Relaxed structures from a DFT study of these cases:
- Mo(CO)6 adsorbed on a full inhibitor layer of pyrrole (bound by pyrrole → C4H4N* + ½ H2; 4.7 per nm²) on bare W(110)
- the reaction Mo(CO)6 → Mo(CO)5* + CO* at a full inhibitor layer of pyrrole (bound by pyrrole → C4H4N* + ½ H2; 4.7 per nm²) on bare W(110)
- Mo(CO)6 adsorbed on a full inhibitor layer of pyrrole (bound by pyrrole → C4H4N* + ½ H2; 4.7 per nm²), less one molecule per cell, on bare W(110)
- the reaction Mo(CO)6 → Mo(CO)5* + CO* at a full inhibitor layer of pyrrole (bound by pyrrole → C4H4N* + ½ H2; 4.7 per nm²), less one molecule per cell, on bare W(110)
- the reaction [C4H4N]* + Mo(CO)6 → [C4H4N]Mo(CO)5* + CO at a full inhibitor layer of pyrrole (bound by pyrrole → C4H4N* + ½ H2; 4.7 per nm²), less one molecule per cell, on bare W(110)

They can include metastable forms and reference structures, such as a clean host or a free molecule. Learned potentials proposed many of the starting structures, and made any amorphous part.

A slab (C34H28MoN7O6W84), relaxed in r2SCAN+rVV10 with the first 42 atoms held:
160
Lattice="12.9382 0 0 -5.9863 11.47 0 0 0 27.5" pbc="T T F"
W 3.862 0.273 6
W 11.586 0.819 6
W 6.373 1.365 6
W 1.159 1.912 6
W 8.883 2.458 6
W 3.669 3.004 6
W -1.545 3.55 6
W 6.179 4.096 6
W 0.965 4.643 6
W 8.69 5.189 6
W 3.476 5.735 6
W -1.738 6.281 6
W 5.986 6.827 6
W 0.772 7.374 6
W 8.497 7.92 6
W 3.283 8.466 6
W -1.931 9.012 6
W 5.793 9.558 6
W 0.579 10.104 6
W -4.635 10.651 6
W 3.09 11.197 6
W 0 0 8.235
W 7.724 0.546 8.235
W 2.51 1.092 8.235
W 10.235 1.639 8.235
W 5.021 2.185 8.235
W -0.193 2.731 8.235
W 7.531 3.277 8.235
W 2.317 3.823 8.235
W 10.042 4.37 8.235
W 4.828 4.916 8.235
W -0.386 5.462 8.235
W 7.338 6.008 8.235
W 2.124 6.554 8.235
W -3.09 7.101 8.235
W 4.635 7.647 8.235
W -0.579 8.193 8.235
W 7.145 8.739 8.235
W 1.931 9.285 8.235
W -3.283 9.832 8.235
W 4.441 10.378 8.235
W -0.772 10.924 8.235
W 3.858 0.276 10.444
W 8.87 2.453 10.433
W 0.96 4.643 10.428
W -1.729 6.291 10.448
W 11.574 0.818 10.457
W 6.379 1.37 10.467
W 1.145 1.908 10.476
W 3.66 3.006 10.45
W -1.542 3.554 10.483
W 6.169 4.092 10.486
W 8.691 5.168 10.48
W 3.48 5.745 10.493
W 6.001 6.823 10.481
W 0.777 7.361 10.487
W 8.491 7.917 10.466
W 3.297 8.468 10.468
W -1.931 8.998 10.474
W 5.785 9.532 10.488
W 0.57 10.097 10.452
W -4.635 10.639 10.459
W 3.09 11.179 10.478
W 7.738 0.59 12.613
W 2.295 3.81 12.631
W 10.022 4.355 12.561
W 2.133 6.527 12.59
W -3.264 9.87 12.636
W -0.793 10.894 12.63
W 2.493 1.074 12.691
W 10.213 1.616 12.651
W 4.98 2.162 12.687
W -0.188 2.789 12.663
W 4.874 4.92 12.676
W 7.349 5.974 12.736
W -3.077 7.086 12.676
W -0.555 8.174 12.733
W 7.141 8.68 12.663
W 1.908 9.282 12.709
W 4.45 10.361 12.731
W 6.93 11.457 12.68
W 7.544 3.26 12.836
W -0.381 5.443 12.768
W 4.598 7.614 12.841
C -0.736 1.587 14.311
C 4.226 3.68 14.316
C -3.746 8.694 14.325
C 1.162 10.907 14.296
N -0.286 10.825 14.649
C 10.478 0.052 14.737
N 10.767 1.47 14.673
C 2.349 2.328 14.725
N 2.769 3.694 14.65
C 7.495 7.116 14.747
N 7.756 8.544 14.68
C -0.605 9.414 14.724
C -0.101 0.346 14.783
C 3.54 1.511 14.823
C 4.722 2.378 14.806
C 8.802 6.456 14.83
C -3.105 7.47 14.81
C 0.661 8.684 14.81
C 1.745 9.665 14.801
C 5.778 10.83 14.789
C -0.363 5.163 14.917
C 7.666 3.195 15.004
C 4.329 7.35 15.013
H 8.173 1.168 15.228
H 3.5 0.544 15.309
H 1.434 2.152 15.274
H 10.661 4.34 15.293
H 4.56 5.248 15.251
H 8.898 5.502 15.324
H 0.725 7.75 15.347
H -1.465 9.178 15.337
H 5.854 9.876 15.277
H 0.779 0.266 15.409
H 10.43 2.035 15.446
H 2.425 4.323 15.375
H 6.67 6.858 15.398
H -2.18 7.366 15.359
H 3.671 11.248 15.392
H -0.586 11.427 15.41
H 5.55 2.276 15.494
H 7.468 9.08 15.495
H 2.575 9.57 15.476
N 8.073 2.058 15.71
N -1.421 4.696 15.69
H 1.568 5.954 15.673
N 4.436 6.153 15.721
H 6.789 5.023 15.871
C 0.611 5.491 15.887
H 4.221 9.364 15.941
C 7.212 4.049 16.028
C 4.301 8.303 16.06
C 7.844 2.163 17.049
C -1.159 4.725 17.028
C 4.495 6.325 17.066
O -3.588 10.271 17.14
C 0.115 5.233 17.185
C 7.329 3.424 17.284
C 4.413 7.68 17.316
O 11.472 1.363 17.549
O 3.017 3.324 17.601
H 8.074 1.351 17.723
H -1.891 4.395 17.749
H 4.586 5.48 17.73
C -3.984 11.092 17.833
C -0.437 1.284 18.036
C 2.366 2.519 18.081
H 0.616 5.416 18.124
H 7.074 3.84 18.247
H 4.418 8.156 18.285
Mo 1.312 1.075 19.103
C -5.623 11.11 20.221
C 2.967 0.821 20.289
C 0.632 2.558 20.356
O 6.804 10.306 20.85
O 3.877 0.678 20.963
O 0.252 3.392 21.035

A slab (C34H28MoN7O6W84), relaxed in r2SCAN+rVV10 with the first 42 atoms held:
160
Lattice="12.9382 0 0 -5.9863 11.47 0 0 0 27.5" pbc="T T F"
W 3.862 0.273 6
W 11.586 0.819 6
W 6.373 1.365 6
W 1.159 1.912 6
W 8.883 2.458 6
W 3.669 3.004 6
W -1.545 3.55 6
W 6.179 4.096 6
W 0.965 4.643 6
W 8.69 5.189 6
W 3.476 5.735 6
W -1.738 6.281 6
W 5.986 6.827 6
W 0.772 7.374 6
W 8.497 7.92 6
W 3.283 8.466 6
W -1.931 9.012 6
W 5.793 9.558 6
W 0.579 10.104 6
W -4.635 10.651 6
W 3.09 11.197 6
W 0 0 8.235
W 7.724 0.546 8.235
W 2.51 1.092 8.235
W 10.235 1.639 8.235
W 5.021 2.185 8.235
W -0.193 2.731 8.235
W 7.531 3.277 8.235
W 2.317 3.823 8.235
W 10.042 4.37 8.235
W 4.828 4.916 8.235
W -0.386 5.462 8.235
W 7.338 6.008 8.235
W 2.124 6.554 8.235
W -3.09 7.101 8.235
W 4.635 7.647 8.235
W -0.579 8.193 8.235
W 7.145 8.739 8.235
W 1.931 9.285 8.235
W -3.283 9.832 8.235
W 4.441 10.378 8.235
W -0.772 10.924 8.235
W 3.858 0.281 10.446
W 8.872 2.453 10.438
W -1.721 6.292 10.449
W 11.582 0.821 10.472
W 6.378 1.371 10.47
W 1.139 1.901 10.485
W 3.65 3.008 10.456
W -1.544 3.535 10.49
W 6.172 4.089 10.488
W 0.943 4.631 10.455
W 8.693 5.167 10.486
W 3.48 5.745 10.491
W 6.003 6.819 10.48
W 0.788 7.377 10.466
W 8.492 7.917 10.462
W 3.301 8.467 10.465
W -1.929 9.004 10.467
W 5.788 9.524 10.484
W 0.571 10.103 10.45
W -4.635 10.641 10.455
W 3.089 11.179 10.475
W 7.741 0.578 12.62
W 2.29 3.822 12.648
W 10.028 4.338 12.565
W -0.385 5.508 12.629
W 2.13 6.536 12.58
W -3.258 9.88 12.625
W -0.791 10.897 12.634
W 2.474 1.08 12.683
W 10.213 1.605 12.655
W 4.977 2.154 12.691
W 4.883 4.918 12.672
W 7.35 5.975 12.734
W -3.08 7.098 12.664
W -0.562 8.18 12.723
W 7.14 8.671 12.66
W 1.903 9.281 12.7
W 4.435 10.329 12.721
W 6.908 11.447 12.672
W -0.2 2.835 12.838
W 7.558 3.255 12.84
W 4.591 7.609 12.853
C 12.169 1.446 14.317
C 4.26 3.671 14.308
C -3.737 8.699 14.314
C 1.172 10.878 14.306
C -0.746 4.244 14.522
N 10.739 1.323 14.687
C 2.368 2.32 14.713
N 2.797 3.695 14.664
C 7.475 7.153 14.737
N 7.767 8.571 14.671
C -0.586 9.361 14.73
N -0.279 10.779 14.658
C 4.483 11.373 14.745
C -0.118 0.232 14.799
C 3.572 1.501 14.792
C 4.749 2.372 14.807
C 8.764 6.464 14.793
C -3.117 7.459 14.79
C 0.691 8.647 14.816
C 1.76 9.636 14.803
C 5.773 10.707 14.807
H 10.171 3.574 14.927
C 7.66 3.179 15.016
C 4.327 7.344 15.042
H 8.165 1.151 15.247
N -1.963 4.12 15.236
H 4.581 5.237 15.215
H 1.03 5.39 15.165
H 3.535 0.529 15.266
H 1.476 2.129 15.299
H 8.845 5.505 15.271
H 0.785 7.705 15.337
H -1.441 9.119 15.348
H 5.848 9.736 15.256
H 0.798 0.156 15.37
C 0.015 5.091 15.364
H 6.647 6.903 15.386
H -2.21 7.344 15.363
H 2.616 9.521 15.438
H 3.662 11.1 15.398
H -0.574 11.367 15.433
H 10.454 1.834 15.518
H 5.574 2.256 15.496
H 2.556 4.276 15.461
H 7.487 9.118 15.481
N 8.066 2.043 15.726
N 4.433 6.126 15.714
H 6.796 5.016 15.876
C 7.218 4.042 16.037
C 4.288 8.261 16.121
H 4.217 9.327 16.052
C -1.938 4.795 16.417
C -0.723 5.428 16.524
C 7.845 2.158 17.068
H 10.149 4.767 17.082
C 4.484 6.251 17.064
O -3.513 10.525 17.136
C 7.336 3.421 17.298
H -0.391 6.037 17.351
C 4.392 7.595 17.358
O 11.216 1.135 17.614
H 8.077 1.349 17.745
O 2.183 3.698 17.667
H 4.579 5.383 17.699
C -4.023 11.275 17.833
C 12.242 1.123 18.117
C 1.777 2.752 18.163
H 7.083 3.841 18.26
H 4.39 8.04 18.341
Mo 1.076 1.097 19.158
C -5.605 10.944 20.211
C 2.804 1.08 20.27
C 0.214 2.352 20.539
O 6.95 10.045 20.798
O 3.76 1.075 20.892
O -0.267 3.047 21.306

A slab (C28H28N7W84), relaxed in r2SCAN+rVV10 with the first 42 atoms held:
147
Lattice="12.9382 0 0 -5.9863 11.47 0 0 0 25" pbc="T T F"
W 3.862 0.273 6
W 11.586 0.819 6
W 6.373 1.365 6
W 1.159 1.912 6
W 8.883 2.458 6
W 3.669 3.004 6
W -1.545 3.55 6
W 6.179 4.096 6
W 0.965 4.643 6
W 8.69 5.189 6
W 3.476 5.735 6
W -1.738 6.281 6
W 5.986 6.827 6
W 0.772 7.374 6
W 8.497 7.92 6
W 3.283 8.466 6
W -1.931 9.012 6
W 5.793 9.558 6
W 0.579 10.104 6
W -4.635 10.651 6
W 3.09 11.197 6
W 0 0 8.235
W 7.724 0.546 8.235
W 2.51 1.092 8.235
W 10.235 1.639 8.235
W 5.021 2.185 8.235
W -0.193 2.731 8.235
W 7.531 3.277 8.235
W 2.317 3.823 8.235
W 10.042 4.37 8.235
W 4.828 4.916 8.235
W -0.386 5.462 8.235
W 7.338 6.008 8.235
W 2.124 6.554 8.235
W -3.09 7.101 8.235
W 4.635 7.647 8.235
W -0.579 8.193 8.235
W 7.145 8.739 8.235
W 1.931 9.285 8.235
W -3.283 9.832 8.235
W 4.441 10.378 8.235
W -0.772 10.924 8.235
W 8.868 2.452 10.443
W -1.748 6.277 10.427
W 3.874 0.277 10.46
W 11.578 0.812 10.458
W 6.383 1.372 10.467
W 1.148 1.9 10.476
W 3.66 3.006 10.455
W -1.547 3.552 10.485
W 6.175 4.092 10.486
W 0.96 4.647 10.46
W 8.688 5.18 10.489
W 3.465 5.736 10.499
W 6 6.824 10.474
W 0.762 7.348 10.478
W 8.493 7.919 10.48
W 3.28 8.464 10.492
W -1.93 9.001 10.459
W 5.798 9.542 10.463
W 0.58 10.107 10.458
W -4.627 10.642 10.464
W 3.096 11.208 10.456
W 7.703 0.542 12.635
W 10.201 1.611 12.643
W 2.293 3.803 12.638
W 10.065 4.376 12.576
W -0.578 8.173 12.559
W 1.897 9.306 12.593
W -3.218 9.897 12.643
W -0.759 10.902 12.646
W 2.503 1.079 12.714
W 4.995 2.194 12.693
W -0.187 2.739 12.668
W 4.859 4.932 12.657
W -3.065 7.095 12.686
W 4.582 7.653 12.704
W 7.124 8.679 12.662
W 4.428 10.364 12.697
W 6.925 11.439 12.682
W 7.558 3.279 12.754
W -0.372 5.445 12.764
W 7.343 5.994 12.781
W 2.133 6.579 12.756
C -0.747 1.475 14.344
C 4.209 3.726 14.329
C -3.716 8.773 14.328
C 0.877 11.154 14.505
C 3.417 7.301 14.603
N 10.733 1.334 14.682
N 2.747 3.614 14.674
N 7.787 8.571 14.676
C 12.797 0.221 14.831
C 3.726 1.494 14.846
C 2.459 2.196 14.758
C 4.801 2.467 14.807
C 7.606 7.125 14.818
H -0.191 9.206 14.763
C 4.46 11.386 14.752
C 7.895 3.73 14.871
C -0.037 5.467 14.904
C -3.032 7.617 14.869
C 5.732 10.716 14.859
H 9.987 3.436 14.966
C 8.947 6.582 15.001
H 2.653 9.334 15.067
H 4.25 5.452 15.234
C 0.127 10.15 15.179
H 3.825 0.526 15.318
H -0.319 3.399 15.299
H -2.028 7.57 15.268
H 5.772 9.738 15.314
H 0.775 0.114 15.397
H 7.585 1.487 15.368
H 1.598 1.935 15.359
H 5.669 2.4 15.436
H 2.387 4.213 15.415
C 3.091 8.413 15.426
H 3.622 11.127 15.388
N 7.194 0.567 15.544
H 10.435 1.829 15.516
N 9.137 3.561 15.506
H 9.142 5.652 15.491
N 3.87 6.357 15.542
H 6.798 6.834 15.481
H 7.497 9.128 15.477
H 0.523 7.495 15.575
N -0.121 4.319 15.692
H 6.03 4.397 15.823
C 0.329 6.467 15.829
C 7.072 4.152 15.934
C 0.011 10.467 16.556
C 6.685 0.168 16.746
C 9.105 3.867 16.837
C 3.859 6.835 16.794
C 3.368 8.136 16.765
C 0.167 4.566 17.003
C 7.804 4.219 17.137
C 0.458 5.911 17.12
H -0.487 9.878 17.31
H 9.997 3.833 17.444
H 6.857 0.756 17.636
H 4.196 6.234 17.627
H 3.21 8.782 17.616
H 0.127 3.781 17.743
H 0.734 6.427 18.026
H 7.435 4.496 18.113

A slab (C34H28MoN7O6W84), relaxed in r2SCAN+rVV10 with the first 42 atoms held:
160
Lattice="12.9382 0 0 -5.9863 11.47 0 0 0 27.5" pbc="T T F"
W 3.862 0.273 6
W 11.586 0.819 6
W 6.373 1.365 6
W 1.159 1.912 6
W 8.883 2.458 6
W 3.669 3.004 6
W -1.545 3.55 6
W 6.179 4.096 6
W 0.965 4.643 6
W 8.69 5.189 6
W 3.476 5.735 6
W -1.738 6.281 6
W 5.986 6.827 6
W 0.772 7.374 6
W 8.497 7.92 6
W 3.283 8.466 6
W -1.931 9.012 6
W 5.793 9.558 6
W 0.579 10.104 6
W -4.635 10.651 6
W 3.09 11.197 6
W 0 0 8.235
W 7.724 0.546 8.235
W 2.51 1.092 8.235
W 10.235 1.639 8.235
W 5.021 2.185 8.235
W -0.193 2.731 8.235
W 7.531 3.277 8.235
W 2.317 3.823 8.235
W 10.042 4.37 8.235
W 4.828 4.916 8.235
W -0.386 5.462 8.235
W 7.338 6.008 8.235
W 2.124 6.554 8.235
W -3.09 7.101 8.235
W 4.635 7.647 8.235
W -0.579 8.193 8.235
W 7.145 8.739 8.235
W 1.931 9.285 8.235
W -3.283 9.832 8.235
W 4.441 10.378 8.235
W -0.772 10.924 8.235
W 8.873 2.451 10.439
W 3.666 3.006 10.438
W 0.952 4.637 10.424
W -1.743 6.282 10.437
W 3.861 0.279 10.455
W 11.589 0.814 10.473
W 6.385 1.377 10.478
W 1.146 1.902 10.475
W -1.548 3.547 10.487
W 6.167 4.096 10.481
W 8.685 5.162 10.478
W 3.474 5.752 10.481
W 5.995 6.833 10.464
W 0.765 7.349 10.473
W 8.494 7.923 10.475
W 3.291 8.474 10.471
W -1.927 9.001 10.493
W 5.792 9.542 10.483
W 0.577 10.088 10.47
W -4.622 10.635 10.473
W 3.094 11.202 10.463
W 7.713 0.58 12.622
W 2.281 3.82 12.604
W 10.024 4.347 12.579
W 4.839 4.968 12.645
W 2.11 6.558 12.596
W 1.932 9.27 12.602
W 2.54 1.082 12.658
W 10.207 1.602 12.662
W 4.989 2.216 12.727
W -0.182 2.759 12.67
W 7.312 5.973 12.723
W -3.13 7.041 12.667
W -0.591 8.114 12.678
W 7.137 8.679 12.652
W -3.215 9.837 12.742
W 4.45 10.376 12.705
W -0.737 10.957 12.682
W 6.96 11.436 12.698
W 7.527 3.265 12.84
W -0.392 5.421 12.774
W 4.589 7.636 12.829
C -1.369 9.598 14.038
C -0.687 1.54 14.337
C 4.109 3.797 14.271
C -3.832 8.601 14.344
C 1.02 11.058 14.423
C 2.28 2.398 14.645
N 2.657 3.777 14.628
H 2.435 9.28 14.602
C 10.471 0.051 14.731
N 10.82 1.466 14.68
N 7.668 8.454 14.686
H 0.936 0.024 14.8
C 3.502 1.601 14.755
C 4.646 2.528 14.797
C 7.425 7.025 14.794
C -3.201 7.39 14.832
C 5.742 10.788 14.788
C -0.127 0.305 14.935
C -0.268 5.379 14.907
C 8.723 6.392 14.914
O -0.942 8.762 14.859
C 7.64 3.281 14.99
C 4.207 7.39 14.972
C 1.616 9.907 15.004
H 1.368 2.175 15.177
H 4.419 5.294 15.216
H -2.209 7.307 15.245
H 3.508 0.66 15.289
H 8.514 1.404 15.29
H 2.258 4.419 15.321
H 5.754 9.818 15.252
H 5.756 0.974 15.39
H -1.949 4.221 15.441
H 8.845 5.416 15.353
H 6.578 6.773 15.414
H 3.654 11.269 15.384
N 6.241 0.095 15.477
H 10.514 2.031 15.467
H 1.482 6.624 15.469
H 7.384 9.01 15.491
H 5.352 2.58 15.621
N 8.241 2.263 15.743
N 4.271 6.195 15.689
N -1.164 4.761 15.77
H 6.454 4.955 15.779
C 0.668 5.977 15.781
H 3.907 9.396 15.883
C 7.033 4.075 15.981
C 4.011 8.338 16.009
C 1.244 9.786 16.346
C 0.393 10.848 16.607
C 4.118 6.357 17.022
H 1.547 9.017 17.037
C 7.975 2.37 17.074
C -0.838 4.941 17.081
C 0.311 5.709 17.118
O -2.59 10.192 17.097
C -3.594 10.746 17.121
C 7.24 3.525 17.258
C 3.955 7.708 17.261
Mo 0.606 0.222 17.419
C 1.611 1.995 17.524
H -0.121 11.123 17.513
O 2.251 2.922 17.747
H 4.128 5.51 17.692
C 11.783 1.151 17.847
H 8.327 1.635 17.778
C 6.864 9.807 17.79
H -1.437 4.52 17.873
H 0.823 6.038 18.009
O 10.821 1.7 18.153
H 6.902 3.919 18.204
H 3.834 8.177 18.224
O 6.651 8.752 18.189
C 0.993 0.172 19.334
O 1.222 0.144 20.463

A slab (C34H28MoN7O6W84), relaxed in r2SCAN+rVV10 with the first 42 atoms held:
160
Lattice="12.9382 0 0 -5.9863 11.47 0 0 0 27.5" pbc="T T F"
W 3.862 0.273 6
W 11.586 0.819 6
W 6.373 1.365 6
W 1.159 1.912 6
W 8.883 2.458 6
W 3.669 3.004 6
W -1.545 3.55 6
W 6.179 4.096 6
W 0.965 4.643 6
W 8.69 5.189 6
W 3.476 5.735 6
W -1.738 6.281 6
W 5.986 6.827 6
W 0.772 7.374 6
W 8.497 7.92 6
W 3.283 8.466 6
W -1.931 9.012 6
W 5.793 9.558 6
W 0.579 10.104 6
W -4.635 10.651 6
W 3.09 11.197 6
W 0 0 8.235
W 7.724 0.546 8.235
W 2.51 1.092 8.235
W 10.235 1.639 8.235
W 5.021 2.185 8.235
W -0.193 2.731 8.235
W 7.531 3.277 8.235
W 2.317 3.823 8.235
W 10.042 4.37 8.235
W 4.828 4.916 8.235
W -0.386 5.462 8.235
W 7.338 6.008 8.235
W 2.124 6.554 8.235
W -3.09 7.101 8.235
W 4.635 7.647 8.235
W -0.579 8.193 8.235
W 7.145 8.739 8.235
W 1.931 9.285 8.235
W -3.283 9.832 8.235
W 4.441 10.378 8.235
W -0.772 10.924 8.235
W 8.874 2.449 10.431
W 3.66 3.008 10.445
W 0.957 4.652 10.447
W -1.731 6.286 10.45
W 3.872 0.286 10.463
W 11.586 0.808 10.467
W 6.379 1.358 10.473
W 1.146 1.906 10.472
W -1.556 3.532 10.468
W 6.173 4.09 10.483
W 8.686 5.174 10.472
W 3.481 5.751 10.49
W 5.996 6.824 10.478
W 0.769 7.375 10.489
W 8.496 7.914 10.468
W 3.279 8.462 10.488
W -1.937 9.029 10.466
W 5.786 9.532 10.478
W 0.585 10.092 10.465
W -4.633 10.644 10.464
W 3.098 11.2 10.462
W 7.732 0.577 12.589
W 2.274 3.812 12.63
W 10.03 4.355 12.554
W -0.446 5.395 12.64
W 7.136 8.669 12.639
W -3.28 9.893 12.65
W 2.529 1.092 12.67
W 10.212 1.608 12.657
W 5.001 2.197 12.712
W -0.18 2.746 12.67
W 7.535 3.285 12.748
W 4.848 4.955 12.654
W 2.07 6.584 12.71
W -3.089 7.091 12.667
W -0.534 8.149 12.695
W 1.957 9.33 12.653
W 4.45 10.353 12.689
W 6.951 11.44 12.692
W 7.337 5.959 12.774
W -0.732 10.866 12.78
W 4.587 7.625 12.861
C -0.682 1.509 14.337
C 4.218 3.758 14.31
C 0.188 6.929 14.337
C -3.911 8.713 14.262
C 0.953 11.126 14.449
C -1.404 10.094 14.49
N 2.766 3.724 14.634
N 10.817 1.393 14.684
C 2.379 2.345 14.687
N 7.631 8.433 14.666
C 5.777 10.738 14.749
C 4.505 11.449 14.678
C 3.599 1.552 14.761
C 4.742 2.469 14.799
C 7.552 6.989 14.832
C -3.126 7.616 14.81
H 0.953 0.014 14.899
C -0.114 0.272 14.928
H 9.948 3.309 14.877
C 7.879 3.689 14.87
N -0.583 5.836 14.889
H -1.587 5.952 14.926
H 0.966 8.966 14.921
C 8.914 6.53 14.982
C 1.454 6.791 15.032
C 4.471 7.476 15.028
H 7.153 1.675 15.106
H 2.191 7.573 15.136
H 4.722 5.395 15.243
H 5.788 9.767 15.209
C 1.285 9.959 15.194
H 3.619 0.617 15.299
H 1.489 2.129 15.265
H 2.393 4.369 15.331
H -2.199 7.764 15.343
H 3.665 11.193 15.314
N 7.198 0.69 15.356
N 9.141 3.518 15.451
H 9.154 5.618 15.494
H 6.776 6.647 15.5
H 7.305 8.979 15.46
H 10.573 1.826 15.572
H 5.483 2.378 15.576
O -1.625 9.897 15.628
N 4.636 6.289 15.731
H 6.042 4.271 15.929
H 3.969 9.434 15.916
C 7.088 4.048 15.98
C 0.076 5.252 15.972
C 1.298 5.822 16.086
C 4.232 8.407 16.06
C 7.641 0.225 16.55
C 1.691 10.315 16.488
H -0.421 4.507 16.568
C 9.153 3.757 16.795
H 2.017 5.637 16.871
C 4.536 6.443 17.076
C 7.86 4.082 17.155
H 7.888 0.907 17.35
C 4.285 7.778 17.321
H 1.944 9.646 17.293
H 10.054 3.678 17.383
Mo 0.302 0.228 17.502
C -4.935 9.775 17.518
C 2.203 0.982 17.576
H 4.653 5.607 17.749
O -4.499 8.734 17.711
O 3.22 1.449 17.826
C -0.363 2.09 17.883
C 5.331 11.115 17.857
H 7.522 4.315 18.153
O 4.274 10.894 18.249
O -0.734 3.106 18.284
H 4.154 8.237 18.289
C 0.492 0.103 19.441
O 0.597 0.03 20.585

A slab (C28H28N7W84), relaxed in r2SCAN+rVV10 with the first 42 atoms held:
147
Lattice="12.9382 0 0 -5.9863 11.47 0 0 0 25" pbc="T T F"
W 3.862 0.273 6
W 11.586 0.819 6
W 6.373 1.365 6
W 1.159 1.912 6
W 8.883 2.458 6
W 3.669 3.004 6
W -1.545 3.55 6
W 6.179 4.096 6
W 0.965 4.643 6
W 8.69 5.189 6
W 3.476 5.735 6
W -1.738 6.281 6
W 5.986 6.827 6
W 0.772 7.374 6
W 8.497 7.92 6
W 3.283 8.466 6
W -1.931 9.012 6
W 5.793 9.558 6
W 0.579 10.104 6
W -4.635 10.651 6
W 3.09 11.197 6
W 0 0 8.235
W 7.724 0.546 8.235
W 2.51 1.092 8.235
W 10.235 1.639 8.235
W 5.021 2.185 8.235
W -0.193 2.731 8.235
W 7.531 3.277 8.235
W 2.317 3.823 8.235
W 10.042 4.37 8.235
W 4.828 4.916 8.235
W -0.386 5.462 8.235
W 7.338 6.008 8.235
W 2.124 6.554 8.235
W -3.09 7.101 8.235
W 4.635 7.647 8.235
W -0.579 8.193 8.235
W 7.145 8.739 8.235
W 1.931 9.285 8.235
W -3.283 9.832 8.235
W 4.441 10.378 8.235
W -0.772 10.924 8.235
W 8.87 2.449 10.437
W 0.962 4.652 10.448
W -1.938 9.02 10.447
W 3.866 0.282 10.451
W 11.577 0.809 10.456
W 6.385 1.367 10.469
W 1.148 1.904 10.473
W 3.66 3.008 10.451
W -1.554 3.535 10.463
W 6.172 4.092 10.48
W 8.686 5.178 10.473
W 3.485 5.749 10.491
W -1.735 6.286 10.451
W 5.997 6.825 10.481
W 0.771 7.372 10.487
W 8.495 7.921 10.475
W 3.277 8.462 10.489
W 5.786 9.529 10.481
W 0.569 10.095 10.476
W -4.631 10.645 10.457
W 3.089 11.195 10.472
W 7.736 0.577 12.605
W 10.219 1.613 12.644
W 2.282 3.809 12.639
W 10.032 4.36 12.557
W -0.432 5.389 12.635
W -3.213 9.9 12.638
W 2.533 1.076 12.695
W 5.017 2.197 12.7
W -0.18 2.75 12.665
W 7.545 3.312 12.743
W 4.851 4.958 12.661
W 2.08 6.581 12.729
W -3.072 7.092 12.67
W -0.545 8.147 12.68
W 7.146 8.682 12.655
W 1.925 9.337 12.678
W 4.435 10.35 12.708
W -0.725 10.876 12.678
W 6.943 11.438 12.667
W 7.335 5.985 12.758
W 4.598 7.637 12.865
C -0.693 1.513 14.329
C 4.228 3.738 14.308
C 0.191 6.917 14.302
C -3.758 8.783 14.31
C 0.639 11.006 14.429
N 2.78 3.645 14.647
N 10.797 1.369 14.674
C 2.453 2.242 14.719
N 7.766 8.507 14.676
C 4.523 11.423 14.706
C -0.079 0.262 14.801
C 3.709 1.505 14.789
H 7.039 1.6 14.839
C 4.808 2.472 14.796
H 10.017 3.35 14.828
C 7.676 7.049 14.806
C 5.806 10.746 14.792
C 7.94 3.71 14.874
N -0.539 5.783 14.864
C -3.005 7.68 14.866
H -1.539 5.896 14.965
C 9.042 6.594 15.026
C 1.484 6.824 14.977
C 4.487 7.487 15.032
N 7.174 0.632 15.127
H 2.117 7.685 15.139
H 0.509 8.929 15.171
H 3.786 0.545 15.281
H 1.578 2.004 15.309
H 4.829 5.426 15.269
H -2.007 7.784 15.263
H 5.849 9.777 15.258
C 0.921 9.913 15.302
H 3.687 11.162 15.342
H 0.832 0.147 15.373
N 9.217 3.55 15.421
H 2.409 4.269 15.36
H 10.514 1.832 15.532
H 9.261 5.676 15.536
H 6.885 6.712 15.464
H 7.447 9.028 15.489
H 5.573 2.427 15.555
N 4.727 6.321 15.747
C 0.174 5.228 15.941
H 3.868 9.424 15.885
C 7.176 4.059 16.004
H 6.126 4.278 15.982
C 1.37 5.847 16.036
C 4.182 8.414 16.049
C 7.682 0.273 16.341
H -0.262 4.427 16.518
C 1.528 10.385 16.485
C 9.263 3.782 16.767
H 2.117 5.681 16.8
H 8.096 1.022 17
C 4.6 6.482 17.091
C 7.978 4.092 17.162
H 10.183 3.707 17.328
C 4.261 7.801 17.317
H 1.803 9.792 17.343
H 4.764 5.661 17.773
H 7.661 4.314 18.17
H 4.098 8.262 18.28
